Relaxed structures: P-3m1 CaO2H2(0001) on Fd-3m ZnGa2O4(111)

6 cells of CaO2H2(0001) on 2 of ZnGa2O4(111), with [1-100] along [1-10]; the film is strained by −4.9% and −4.9% in the plane and +3.0% along its normal. The learned potential PET-MAD placed the film on the substrate, for up to three pairs of terminations. DFT then relaxed up to 6 Å on each side of the interface, with the rest of the substrate held and the rest of the film rigid, and the same atoms of each slab alone.

The interface (24 Ca, 32 Ga, 48 H, 112 O and 16 Zn atoms), relaxed in r2SCAN+rVV10:
232
Lattice="-2.9424 5.0964 0 -8.8272 -5.0964 0 0 0 51.84" pbc="T T F"
Ga -5.886 3.393 6.798
Zn -5.973 -3.449 7.499
Zn -2.861 1.744 7.532
O -2.982 -0.127 7.643
O -7.248 2.604 7.66
O -4.54 2.577 7.651
O -7.443 -2.467 7.817
O -8.798 -0.116 7.819
O -10.18 -2.481 7.861
O -5.845 0.022 7.967
O -0.044 -0.025 7.951
Ga -8.789 -3.37 8.81
Ga -7.383 -0.867 8.791
Ga -10.254 -0.83 8.807
Ga -4.491 -0.826 8.994
Ga -5.906 1.618 8.995
Ga -4.317 4.302 9.023
O -2.935 -1.694 9.841
O -8.808 -1.688 9.948
O -7.503 -4.332 10.087
O -5.855 -1.556 10.123
O -7.217 0.804 10.125
O -4.504 0.796 10.102
O -1.366 0.766 10.126
O -2.961 3.531 10.127
Zn -5.932 -3.425 10.753
Zn -2.898 1.725 10.788
Ga -8.792 -5.076 11.329
Ga -5.921 -0.02 11.355
Zn -8.835 -1.703 11.876
Zn -2.934 -1.694 11.935
O -8.827 -3.553 12.605
O -10.433 -0.772 12.605
O -7.222 -0.772 12.605
O -4.548 -0.772 12.605
O -1.337 -0.772 12.605
O -5.885 1.544 12.605
O -5.885 -3.398 12.715
O -2.942 1.699 12.715
Ga -7.356 -4.247 13.752
Ga -5.885 -1.699 13.752
Ga -7.356 0.849 13.752
Ga -4.414 0.849 13.752
Ga -1.471 0.849 13.752
Ga -2.942 3.398 13.752
O -5.885 0 14.788
O 0 0 14.788
O -7.222 -2.626 14.898
O -4.548 -2.626 14.898
O -8.827 0.155 14.898
O -2.942 0.155 14.898
O -4.279 2.471 14.898
O -1.606 2.471 14.898
Zn -8.827 -1.699 15.553
Zn -2.942 -1.699 15.553
Ga -5.885 -3.398 16.154
Ga -2.942 1.699 16.154
Zn -5.885 0 16.755
Zn 0 0 16.755
O -7.222 -4.169 17.41
O -5.885 -1.854 17.41
O -7.49 0.927 17.41
O -4.279 0.927 17.41
O -1.605 0.927 17.41
O -2.942 3.243 17.41
O -8.827 -1.699 17.52
O -2.942 -1.699 17.52
Ga -7.356 -2.548 18.556
Ga -4.414 -2.548 18.556
Ga -8.827 0 18.556
Ga -2.942 0 18.556
Ga -4.414 2.548 18.556
Ga -1.471 2.548 18.556
O -5.885 -3.398 19.593
O -2.942 1.699 19.593
O -8.827 -3.243 19.703
O -10.164 -0.927 19.703
O -7.49 -0.927 19.703
O -4.279 -0.927 19.703
O -1.605 -0.927 19.703
O -5.885 1.854 19.703
Zn -5.904 -0.004 20.319
Zn -8.813 -5.087 20.37
Ga -5.857 3.397 20.938
Ga -8.843 -1.702 20.984
Zn -5.941 -3.425 21.547
Zn -2.905 1.734 21.557
O -10.153 -2.458 22.223
O -4.293 -2.478 22.207
O -7.473 -2.44 22.215
O -2.958 -0.162 22.191
O -8.818 -0.146 22.211
O -4.575 2.614 22.227
O -8.821 -5.084 22.299
O -5.956 0.026 22.32
Ga -4.461 -0.828 23.18
Ga -5.896 1.694 23.317
Ga -7.427 -0.863 23.369
Ga -1.39 -0.8 23.367
Ga -8.839 -3.404 23.45
Ga -10.318 -0.836 23.468
O -7.487 -4.306 24.421
O -8.802 -1.68 24.412
O -2.973 -1.703 24.367
O -1.38 0.757 24.444
O -2.984 3.514 24.433
O -5.835 -1.464 24.499
O -4.556 0.744 24.457
O -7.331 0.898 24.509
Zn -2.903 1.701 24.773
Zn -6.084 -3.305 24.979
H -3.059 -1.621 25.346
H -7.001 0.73 25.437
Ga -5.121 -0.365 25.866
H -9.29 -1.427 26.099
H -0.543 0.557 26.112
H -3.608 3.071 26.19
H -7.158 -2.15 26.565
O -3.596 2.333 26.841
O -3.823 -1.094 26.924
O -6.498 -2.723 26.993
O -6.37 0.397 26.962
O -9.344 -1.292 27.073
O -0.556 0.512 27.092
Ca -8.441 0.51 28.04
Ca -2.605 0.57 28.005
Ca -5.582 2.3 28.076
Ca -2.522 3.933 28.218
Ca -8.505 -2.937 28.387
Ca -5.543 -1.141 28.63
O -4.601 3.969 29.332
O -4.515 0.686 29.413
O -7.447 2.14 29.413
O -7.601 -1.115 29.498
O -10.329 0.512 29.465
O -1.672 2.187 29.481
H -1.792 -0.856 30.247
H -10.022 0.256 30.343
H -4.212 0.897 30.304
H -7.465 1.843 30.331
H -7.761 -0.94 30.433
H -1.918 1.897 30.367
H -6.66 -2.882 30.933
H -3.648 -1.34 30.941
H -9.631 -1.556 31.013
H -6.195 0.519 30.977
H -0.338 0.557 30.967
H -3.724 2.602 31.007
O -6.519 -2.87 31.886
O -9.461 -1.171 31.886
O -3.576 -1.171 31.886
O -6.519 0.528 31.886
O -0.634 0.527 31.886
O -3.576 2.226 31.886
Ca -8.479 -2.87 33.105
Ca -5.537 -1.171 33.105
Ca -8.479 0.528 33.105
Ca -2.595 0.528 33.105
Ca -5.537 2.226 33.105
Ca -2.595 3.925 33.105
O -7.501 -1.172 34.325
O -10.444 0.527 34.325
O -4.559 0.527 34.325
O -7.501 2.226 34.325
O -1.617 2.226 34.325
O -4.559 3.925 34.325
H -7.495 -1.173 35.292
H -10.437 0.526 35.292
H -4.552 0.526 35.292
H -7.495 2.225 35.292
H -1.61 2.225 35.292
H -4.552 3.924 35.292
H -6.513 -2.868 35.79
H -9.455 -1.169 35.79
H -3.571 -1.169 35.79
H -6.513 0.53 35.79
H -0.628 0.53 35.79
H -3.571 2.228 35.79
O -6.519 -2.87 36.756
O -9.461 -1.171 36.756
O -3.576 -1.171 36.756
O -6.519 0.528 36.756
O -0.634 0.527 36.756
O -3.576 2.226 36.756
Ca -8.479 -2.87 37.976
Ca -5.537 -1.171 37.976
Ca -8.479 0.528 37.976
Ca -2.595 0.528 37.976
Ca -5.537 2.226 37.976
Ca -2.595 3.925 37.976
O -7.501 -1.172 39.196
O -10.444 0.527 39.196
O -4.559 0.527 39.196
O -7.501 2.226 39.196
O -1.617 2.226 39.196
O -4.559 3.925 39.196
H -7.49 -1.171 40.157
H -10.432 0.528 40.157
H -4.547 0.528 40.157
H -7.49 2.227 40.157
H -1.605 2.227 40.157
H -4.547 3.926 40.157
H -6.504 -2.868 40.711
H -9.446 -1.169 40.711
H -3.562 -1.169 40.711
H -6.504 0.53 40.711
H -0.619 0.53 40.711
H -3.562 2.228 40.711
O -6.512 -2.867 41.671
O -9.455 -1.168 41.671
O -3.57 -1.168 41.671
O -6.512 0.531 41.671
O -0.627 0.531 41.671
O -3.57 2.229 41.671
Ca -8.473 -2.868 42.891
Ca -5.53 -1.169 42.891
Ca -8.473 0.53 42.891
Ca -2.588 0.53 42.891
Ca -5.53 2.229 42.891
Ca -2.588 3.928 42.891
O -7.495 -1.168 44.095
O -10.437 0.53 44.095
O -4.553 0.53 44.095
O -7.495 2.229 44.095
O -1.61 2.229 44.095
O -4.553 3.928 44.095
H -7.471 -1.174 45.051
H -10.413 0.525 45.051
H -4.528 0.525 45.051
H -7.471 2.224 45.051
H -1.586 2.224 45.051
H -4.528 3.922 45.051

The strained slab of P-3m1 CaO2H2(0001) alone (24 Ca, 48 H and 48 O atoms), relaxed in r2SCAN+rVV10:
120
Lattice="-2.9424 5.0964 0 -8.8272 -5.0964 0 0 0 32" pbc="T T F"
H -9.078 -4.562 6.525
H -6.716 -2.504 6.532
H -9.657 -1.502 6.52
H -3.782 -1.537 6.542
H -6.074 0.517 6.55
H -3.777 2.571 6.527
O -6.569 -2.781 7.436
O -9.514 -1.243 7.431
O -3.635 -1.244 7.442
O -6.43 0.533 7.439
O -0.554 0.533 7.433
O -3.634 2.308 7.436
Ca -8.484 0.535 8.406
Ca -2.604 0.532 8.414
Ca -8.488 -2.864 8.743
Ca -2.603 3.931 8.743
Ca -5.546 -1.166 8.76
Ca -5.545 2.233 8.755
O -10.366 0.534 9.845
O -1.663 2.162 9.849
O -7.553 -1.093 9.851
O -4.481 0.534 9.857
O -7.549 2.157 9.854
O -4.603 4.004 9.852
H -7.712 -0.833 10.765
H -1.809 -0.828 10.767
H -10.059 0.533 10.758
H -4.173 0.538 10.771
H -7.696 1.887 10.768
H -1.811 1.895 10.763
H -6.669 -2.618 11.397
H -9.617 -1.419 11.399
H -3.727 -1.416 11.398
H -6.236 0.527 11.399
H -0.35 0.532 11.399
H -3.724 2.481 11.398
O -6.527 -2.866 12.319
O -9.47 -1.167 12.319
O -3.585 -1.168 12.319
O -6.527 0.531 12.319
O -0.642 0.531 12.319
O -3.585 2.23 12.319
Ca -8.488 -2.866 13.538
Ca -5.546 -1.167 13.538
Ca -8.488 0.531 13.538
Ca -2.603 0.531 13.538
Ca -5.546 2.23 13.538
Ca -2.603 3.929 13.538
O -7.51 -1.168 14.758
O -10.452 0.531 14.758
O -4.567 0.531 14.758
O -7.51 2.23 14.758
O -1.625 2.23 14.758
O -4.567 3.928 14.758
H -7.503 -1.169 15.725
H -10.446 0.53 15.725
H -4.561 0.53 15.725
H -7.503 2.229 15.725
H -1.619 2.229 15.725
H -4.561 3.928 15.725
H -6.521 -2.864 16.222
H -9.464 -1.166 16.222
H -3.579 -1.165 16.222
H -6.521 0.533 16.222
H -0.637 0.533 16.222
H -3.579 2.232 16.222
O -6.527 -2.866 17.189
O -9.47 -1.167 17.189
O -3.585 -1.168 17.189
O -6.527 0.531 17.189
O -0.642 0.531 17.189
O -3.585 2.23 17.189
Ca -8.488 -2.866 18.409
Ca -5.546 -1.167 18.409
Ca -8.488 0.531 18.409
Ca -2.603 0.531 18.409
Ca -5.546 2.23 18.409
Ca -2.603 3.929 18.409
O -7.51 -1.168 19.629
O -10.452 0.531 19.629
O -4.567 0.531 19.629
O -7.51 2.23 19.629
O -1.625 2.23 19.629
O -4.567 3.928 19.629
H -7.498 -1.167 20.59
H -10.441 0.532 20.59
H -4.556 0.532 20.59
H -7.498 2.231 20.59
H -1.613 2.231 20.59
H -4.556 3.929 20.59
H -6.512 -2.864 21.143
H -9.455 -1.165 21.143
H -3.57 -1.165 21.143
H -6.512 0.533 21.143
H -0.628 0.533 21.143
H -3.57 2.232 21.143
O -6.521 -2.863 22.104
O -9.463 -1.164 22.104
O -3.578 -1.164 22.104
O -6.521 0.534 22.104
O -0.636 0.534 22.104
O -3.578 2.233 22.104
Ca -8.481 -2.864 23.324
Ca -5.539 -1.165 23.324
Ca -8.481 0.534 23.324
Ca -2.596 0.534 23.324
Ca -5.539 2.233 23.324
Ca -2.596 3.931 23.324
O -7.503 -1.165 24.528
O -10.446 0.534 24.528
O -4.561 0.534 24.528
O -7.503 2.233 24.528
O -1.619 2.233 24.528
O -4.561 3.932 24.528
H -7.479 -1.17 25.484
H -10.422 0.529 25.484
H -4.537 0.528 25.484
H -7.479 2.227 25.484
H -1.595 2.227 25.484
H -4.537 3.926 25.484
